Relaxed structures from a DFT study of the gas-phase ligand exchange Ir(acac)(CO)2 + SiH(CH3)3 → IrH(CO)2 + Si(CH3)3(OC(CH3)(CHC(CH3)(O))); acac: acetylacetonate

They can include metastable forms and fragments. Learned potentials proposed many of the starting structures.

A free molecule (8 C, 16 H, 2 O and 1 Si atoms, singlet), relaxed in ωB97X-D3(BJ):
27
pbc="F F F"
C 3.427 -0.913 -1.239
H 3.745 -0.073 -0.6
H 4.202 -1.121 -1.989
H 3.296 -1.79 -0.585
C 2.116 -0.575 -1.932
O 2.048 -0.567 -3.151
C 0.999 -0.277 -1.012
H 1.244 -0.335 0.051
C -0.271 0.055 -1.356
C -0.808 0.187 -2.747
H -0.038 -0.019 -3.497
H -1.205 1.207 -2.877
H -1.654 -0.509 -2.867
O -1.221 0.31 -0.435
Si -1.176 0.32 1.247
C 0.03 1.608 1.851
H 1.075 1.364 1.615
H -0.199 2.589 1.407
H -0.055 1.707 2.946
C -2.913 0.784 1.718
H -3.022 0.827 2.813
H -3.635 0.048 1.331
H -3.181 1.771 1.309
C -0.758 -1.379 1.89
H -1.446 -2.131 1.47
H -0.871 -1.397 2.987
H 0.269 -1.69 1.652

An intermediate (10 C, 17 H, 1 Ir, 4 O and 1 Si atoms, singlet), relaxed in ωB97X-D3(BJ):
33
pbc="F F F"
Ir 0.082 0.058 -1.065
C 0.587 -4.382 -1.314
H 1.505 -4.452 -1.918
H 0.597 -5.165 -0.545
H -0.264 -4.542 -1.993
C 0.492 -2.99 -0.73
O 0.452 -2.055 -1.573
C 0.474 -2.843 0.681
H 0.502 -3.758 1.271
C 0.503 -1.64 1.388
C 0.59 -1.665 2.895
H 1.487 -1.111 3.212
H -0.283 -1.139 3.311
H 0.628 -2.685 3.297
O 0.479 -0.454 0.903
C 1.975 0.638 -1.273
O 3.036 1.026 -1.379
C -0.491 0.61 -2.733
O -0.878 0.942 -3.756
C -1.913 1.853 1.133
H -2.151 2.787 1.669
H -1.574 1.108 1.868
H -2.838 1.476 0.668
Si -0.582 2.148 -0.154
H -1.459 -0.33 -0.784
C -1.244 3.367 -1.422
H -2.141 2.98 -1.931
H -1.522 4.311 -0.924
H -0.494 3.605 -2.195
C 0.885 2.948 0.708
H 0.558 3.837 1.274
H 1.657 3.274 -0.007
H 1.347 2.244 1.418
